Relaxed structures: Fm-3m YSb(100) on P-4m2 InGaP2(100) [zincblende (110)]

6 cells of YSb(100) on 5 of InGaP2(100), with [01-3] along [02-1]; the film is strained by +1.7% and −2.8% in the plane and +0.4% along its normal. The learned potential PET-MAD placed the film on the substrate, for up to three pairs of terminations. DFT then relaxed up to 6 Å on each side of the interface, with the rest of the substrate held and the rest of the film rigid, and the same atoms of each slab alone.

The interface (30 Ga, 30 In, 60 P, 24 Sb and 24 Y atoms), relaxed in r2SCAN+rVV10:
168
Lattice="-7.9693 5.7092 0 -3.9847 -11.4185 0 0 0 48" pbc="T T F"
P -3.989 -9.969 6.859
P -7.974 -4.26 6.859
P -3.989 -4.26 6.859
P -7.974 1.449 6.859
P -3.989 1.449 6.859
Ga -5.981 -8.921 7.554
Ga -9.965 -3.212 7.554
Ga -5.981 -3.212 7.554
Ga -1.996 -3.212 7.554
Ga -5.981 2.497 7.554
In -3.983 -11.402 8.996
In -7.968 -5.693 8.996
In -3.983 -5.693 8.996
In -7.968 0.016 8.996
In -3.983 0.016 8.996
P -5.977 -7.24 9.171
P -9.962 -1.53 9.171
P -5.977 -1.53 9.171
P -1.992 -1.53 9.171
P -5.977 4.179 9.171
P -3.983 -9.896 11.08
Ga -5.975 -8.581 11.145
P -7.968 -4.187 11.08
P -3.983 -4.187 11.08
Ga -9.959 -2.872 11.145
Ga -5.975 -2.872 11.145
Ga -1.99 -2.872 11.145
P -7.968 1.523 11.08
P -3.983 1.523 11.08
Ga -5.975 2.837 11.145
P -5.977 -7.257 13.103
In -7.969 -5.709 13.103
In -3.985 -5.709 13.103
P -9.962 -1.548 13.103
P -5.977 -1.548 13.103
P -1.992 -1.548 13.103
In -7.969 0 13.103
In -3.985 0 13.103
In 0 0 13.103
P -5.977 4.161 13.103
P -3.985 -9.87 15.095
Ga -5.977 -8.564 15.095
P -7.969 -4.161 15.095
P -3.985 -4.161 15.095
Ga -9.962 -2.855 15.095
Ga -5.977 -2.855 15.095
Ga -1.992 -2.855 15.095
P -7.969 1.548 15.095
P -3.985 1.548 15.095
Ga -5.977 2.855 15.095
P -5.977 -7.257 17.088
In -7.969 -5.709 17.088
In -3.985 -5.709 17.088
P -9.962 -1.548 17.088
P -5.977 -1.548 17.088
P -1.992 -1.548 17.088
In -7.969 0 17.088
In -3.985 0 17.088
In 0 0 17.088
P -5.977 4.161 17.088
P -3.985 -9.87 19.08
Ga -5.977 -8.564 19.08
P -7.969 -4.161 19.08
P -3.985 -4.161 19.08
Ga -9.962 -2.855 19.08
Ga -5.977 -2.855 19.08
Ga -1.992 -2.855 19.08
P -7.969 1.548 19.08
P -3.985 1.548 19.08
Ga -5.977 2.855 19.08
P -5.977 -7.257 21.072
In -7.969 -5.709 21.072
In -3.985 -5.709 21.072
P -9.962 -1.548 21.072
P -5.977 -1.548 21.072
P -1.992 -1.548 21.072
In -7.969 0 21.072
In -3.985 0 21.072
In 0 0 21.072
P -5.977 4.161 21.072
P -3.985 -9.87 23.065
Ga -5.977 -8.564 23.065
P -7.969 -4.161 23.065
P -3.985 -4.161 23.065
Ga -9.962 -2.855 23.065
Ga -5.977 -2.855 23.065
Ga -1.992 -2.855 23.065
P -7.969 1.548 23.065
P -3.985 1.548 23.065
Ga -5.977 2.855 23.065
In -7.974 -5.76 25.031
P -9.959 -1.509 25.004
P -5.999 -1.506 25.024
P -1.994 -1.543 25.023
In -7.975 5.684 25.045
P -5.974 -7.287 25.085
In -3.999 -5.698 25.074
In -3.984 -0.001 25.062
In -7.978 0.073 25.131
P -5.987 4.118 25.076
P -7.981 -4.105 26.936
Ga -10.024 -2.857 26.925
P -4.018 -9.88 27.03
P -3.965 -4.101 27.015
Ga -5.971 -2.837 26.973
Ga -2.006 -2.762 27.046
Ga -6.014 -8.605 27.087
P -3.986 1.482 27.123
Ga -5.915 2.852 27.107
P -7.99 1.601 27.211
In -7.932 -5.544 28.937
P -10.173 -1.788 28.936
In -7.899 5.602 28.908
P -5.924 -7.122 28.951
P -6.099 -1.69 29.022
In -8.186 -0.264 28.964
In -3.856 -5.494 29.134
P -1.943 -1.589 29.139
In -4.145 -0.152 29.055
P -5.858 4.154 29.071
Sb -5.505 -8.024 31.327
Y -10.345 -2.987 31.545
Y -8.504 2.742 31.512
Sb -7.496 -4.272 31.591
Sb -5.407 1.414 31.59
Y -8.577 -7.133 31.689
Sb -11.431 -5.804 31.847
Y -6.384 -1.418 31.788
Sb -9.282 -0.128 31.799
Y -2.491 0.498 31.924
Y -4.471 -5.086 32.034
Sb -3.5 -2.311 31.971
Sb -8.478 -7.035 34.839
Y -7.528 -4.168 34.823
Sb -10.474 -3.124 34.791
Y -9.401 -0.301 34.847
Y -5.492 1.527 34.802
Sb -8.42 2.563 34.816
Y -5.494 -7.937 34.891
Y -11.44 -6.015 34.871
Y -3.462 -2.251 34.937
Sb -6.476 -1.343 34.919
Sb -2.486 0.638 34.925
Sb -4.49 -5.118 34.987
Sb -5.475 -7.941 37.93
Sb -11.452 -6.038 37.93
Sb -7.467 -4.135 37.93
Sb -3.483 -2.232 37.93
Sb -9.46 -0.329 37.93
Sb -5.475 1.574 37.93
Y -8.463 -6.991 38.015
Y -4.478 -5.088 38.015
Y -10.455 -3.185 38.015
Y -6.471 -1.282 38.015
Y -2.486 0.621 38.015
Y -8.463 2.524 38.015
Y -5.479 -7.941 40.921
Y -11.456 -6.038 40.921
Y -7.472 -4.135 40.921
Y -3.487 -2.232 40.921
Y -9.464 -0.329 40.921
Y -5.479 1.574 40.921
Sb -8.465 -6.991 41.185
Sb -4.48 -5.088 41.185
Sb -10.457 -3.185 41.185
Sb -6.472 -1.282 41.185
Sb -2.488 0.621 41.185
Sb -8.465 2.524 41.185

The strained slab of Fm-3m YSb(100) alone (24 Sb and 24 Y atoms), relaxed in r2SCAN+rVV10:
48
Lattice="-7.9693 5.7092 0 -3.9847 -11.4185 0 0 0 23.04" pbc="T T F"
Sb -5.488 -7.962 6.763
Sb -7.48 -4.156 6.763
Sb -3.495 -2.253 6.763
Sb -9.472 -0.35 6.763
Sb -5.488 1.553 6.763
Sb -7.48 5.359 6.763
Y -8.477 -7.01 7.004
Y -4.492 -5.107 7.004
Y -10.469 -3.204 7.004
Y -6.484 -1.301 7.004
Y -2.5 0.602 7.004
Y -8.477 2.505 7.004
Y -5.488 -7.964 9.923
Y -7.481 -4.158 9.923
Y -3.496 -2.254 9.923
Y -9.473 -0.351 9.923
Y -5.488 1.552 9.923
Y -7.481 5.358 9.923
Sb -8.477 -7.012 10.015
Sb -4.492 -5.109 10.015
Sb -10.469 -3.206 10.015
Sb -6.485 -1.303 10.015
Sb -2.5 0.6 10.015
Sb -8.477 2.503 10.015
Sb -5.49 -7.966 13.023
Sb -7.482 -4.16 13.023
Sb -3.498 -2.257 13.023
Sb -9.475 -0.353 13.023
Sb -5.49 1.549 13.023
Sb -7.482 5.356 13.023
Y -8.478 -7.016 13.108
Y -4.493 -5.113 13.108
Y -10.47 -3.21 13.108
Y -6.486 -1.307 13.108
Y -2.501 0.596 13.108
Y -8.478 2.499 13.108
Y -5.494 -7.966 16.014
Y -7.486 -4.16 16.014
Y -3.502 -2.257 16.014
Y -9.479 -0.354 16.014
Y -5.494 1.549 16.014
Y -7.486 5.356 16.014
Sb -8.48 -7.015 16.278
Sb -4.495 -5.112 16.278
Sb -10.472 -3.209 16.278
Sb -6.487 -1.306 16.278
Sb -2.503 0.597 16.278
Sb -8.48 2.5 16.278

The interface (30 Ga, 30 In, 60 P, 24 Sb and 24 Y atoms), relaxed in r2SCAN+rVV10:
168
Lattice="-7.9693 5.7092 0 -3.9847 -11.4185 0 0 0 48" pbc="T T F"
P -5.983 -7.467 6.973
P -9.967 -1.758 6.973
P -5.983 -1.758 6.973
P -1.998 -1.758 6.973
P -5.983 3.951 6.973
In -7.976 -6.113 7.54
In -3.991 -6.113 7.54
In -7.976 -0.404 7.54
In -3.991 -0.404 7.54
In -7.976 5.305 7.54
P -3.984 -9.884 9.113
Ga -5.975 -8.574 9.083
P -7.968 -4.175 9.113
P -3.984 -4.175 9.113
Ga -9.96 -2.865 9.083
Ga -5.975 -2.865 9.083
Ga -1.99 -2.865 9.083
P -7.968 1.534 9.113
P -3.984 1.534 9.113
Ga -5.975 2.845 9.083
P -5.978 -7.285 11.113
In -7.968 -5.722 11.145
In -3.984 -5.722 11.145
P -9.962 -1.576 11.113
P -5.978 -1.575 11.113
P -1.993 -1.575 11.113
In -7.968 -0.013 11.145
In -3.984 -0.013 11.145
P -5.978 4.134 11.113
In -7.968 5.697 11.145
P -3.985 -9.87 13.114
Ga -5.977 -8.564 13.114
P -7.969 -4.161 13.114
P -3.985 -4.161 13.114
Ga -9.962 -2.855 13.114
Ga -5.977 -2.855 13.114
Ga -1.992 -2.855 13.114
P -7.969 1.548 13.114
P -3.985 1.548 13.114
Ga -5.977 2.855 13.114
P -5.977 -7.257 15.106
In -7.969 -5.709 15.106
In -3.985 -5.709 15.106
P -9.962 -1.548 15.106
P -5.977 -1.548 15.106
P -1.992 -1.548 15.106
In -7.969 0 15.106
In -3.985 0 15.106
In 0 0 15.106
P -5.977 4.161 15.106
P -3.985 -9.87 17.099
Ga -5.977 -8.564 17.099
P -7.969 -4.161 17.099
P -3.985 -4.161 17.099
Ga -9.962 -2.855 17.099
Ga -5.977 -2.855 17.099
Ga -1.992 -2.855 17.099
P -7.969 1.548 17.099
P -3.985 1.548 17.099
Ga -5.977 2.855 17.099
P -5.977 -7.257 19.091
In -7.969 -5.709 19.091
In -3.985 -5.709 19.091
P -9.962 -1.548 19.091
P -5.977 -1.548 19.091
P -1.992 -1.548 19.091
In -7.969 0 19.091
In -3.985 0 19.091
In 0 0 19.091
P -5.977 4.161 19.091
P -3.985 -9.87 21.083
Ga -5.977 -8.564 21.083
P -7.969 -4.161 21.083
P -3.985 -4.161 21.083
Ga -9.962 -2.855 21.083
Ga -5.977 -2.855 21.083
Ga -1.992 -2.855 21.083
P -7.969 1.548 21.083
P -3.985 1.548 21.083
Ga -5.977 2.855 21.083
P -5.977 -7.257 23.075
In -7.969 -5.709 23.075
In -3.985 -5.709 23.075
P -9.962 -1.548 23.075
P -5.977 -1.548 23.075
P -1.992 -1.548 23.075
In -7.969 0 23.075
In -3.985 0 23.075
In 0 0 23.075
P -5.977 4.161 23.075
Ga -5.984 -8.581 25.047
Ga -9.985 -2.886 25.037
Ga -5.976 -2.92 25.023
Ga -1.991 -2.847 25.047
P -7.956 1.587 25.033
P -4 -9.884 25.088
P -7.989 -4.199 25.102
P -3.972 -4.193 25.118
P -4.007 1.573 25.076
Ga -5.987 2.914 25.11
P -5.964 -1.534 26.934
In -7.993 -0.039 26.939
P -9.98 -1.539 26.982
P -1.972 -1.529 26.993
In -3.969 -0.018 27.039
P -5.969 -7.292 27.052
In -7.936 -5.734 27.14
In -4.034 -11.323 27.173
In -4 -5.715 27.171
P -6.035 4.209 27.169
Ga -9.863 -2.927 28.866
Ga -5.955 -2.742 28.908
Ga -6.205 2.565 28.915
Ga -6.208 -8.634 28.976
P -8.157 1.264 29.013
P -7.871 -4.163 29.12
P -3.953 -4.045 29.109
Ga -1.833 -2.671 29.058
P -4.127 1.431 29.082
P -3.917 -9.791 29.281
Sb -7.376 -7.013 31.42
Sb -3.517 -5.101 31.402
Sb -5.517 -1.273 31.37
Y -10.496 -5.663 31.515
Y -8.329 0.014 31.554
Y -4.505 -8.026 31.721
Y -6.567 -4.123 31.657
Sb -9.432 -2.773 31.712
Sb -7.26 2.896 31.662
Y -2.505 -2.154 31.8
Y -4.415 1.59 31.8
Sb -1.573 0.606 31.855
Y -7.461 -6.898 34.679
Sb -10.401 -5.85 34.707
Sb -6.491 -4.034 34.749
Y -9.454 -3.002 34.74
Y -5.511 -1.183 34.7
Sb -8.46 -0.124 34.713
Y -7.413 2.707 34.72
Sb -4.477 -7.791 34.776
Y -3.499 -4.938 34.756
Sb -2.486 -2.128 34.83
Y -1.467 0.736 34.805
Sb -4.484 1.657 34.845
Sb -7.463 -6.846 37.807
Sb -3.478 -4.943 37.807
Sb -9.455 -3.039 37.807
Sb -5.47 -1.136 37.807
Sb -1.486 0.767 37.807
Sb -7.463 2.67 37.807
Y -4.473 -7.799 37.892
Y -10.45 -5.896 37.892
Y -6.466 -3.993 37.892
Y -2.481 -2.09 37.892
Y -8.458 -0.187 37.892
Y -4.473 1.717 37.892
Y -7.467 -6.846 40.799
Y -3.482 -4.943 40.799
Y -9.459 -3.04 40.799
Y -5.474 -1.137 40.799
Y -1.49 0.766 40.799
Y -7.467 2.67 40.799
Sb -4.475 -7.798 41.062
Sb -10.452 -5.895 41.062
Sb -6.467 -3.992 41.062
Sb -2.483 -2.089 41.062
Sb -8.46 -0.186 41.062
Sb -4.475 1.717 41.062
